Relaxed surfaces of Sr2ZrTiN4 (P4/nmm)

Miller indices refer to the conventional cell with roughly a = 4.0 Å, c = 16.0 Å. A slab's termination, or an adsorbate's site, needn't be the most stable one. Unless it was free, the lattice is the bulk crystal's, which may come from another functional.

A (001) slab (8 N, 4 Sr, 2 Ti and 2 Zr atoms), relaxed in r2SCAN:
16
Lattice="3.9593 0 0 0 3.9593 0 0 0 28.936" pbc="T T F"
Sr 0.99 0.99 7.709
N 2.97 2.97 7.783
Ti 2.97 2.97 9.581
N 2.97 0.99 10.201
N 0.99 2.97 10.201
Zr 0.99 0.99 11.055
N 0.99 0.99 13.08
Sr 2.97 2.97 13.294
Sr 0.99 0.99 15.642
N 2.97 2.97 15.856
Zr 2.97 2.97 17.881
N 2.97 0.99 18.736
N 0.99 2.97 18.736
Ti 0.99 0.99 19.355
N 0.99 0.99 21.153
Sr 2.97 2.97 21.227

A (001) slab (8 N, 4 Sr, 2 Ti and 2 Zr atoms), relaxed in r2SCAN:
16
Lattice="3.9593 0 0 0 3.9593 0 0 0 29.0978" pbc="T T F"
Sr 0.99 0.99 7.66
N 2.97 2.97 7.925
Zr 2.97 2.97 9.942
N 2.97 0.99 10.795
N 0.99 2.97 10.795
Ti 0.99 0.99 11.415
N 0.99 0.99 13.226
Sr 2.97 2.97 13.294
Sr 0.99 0.99 15.803
N 2.97 2.97 15.872
Ti 2.97 2.97 17.683
N 2.97 0.99 18.303
N 0.99 2.97 18.303
Zr 0.99 0.99 19.155
N 0.99 0.99 21.173
Sr 2.97 2.97 21.438
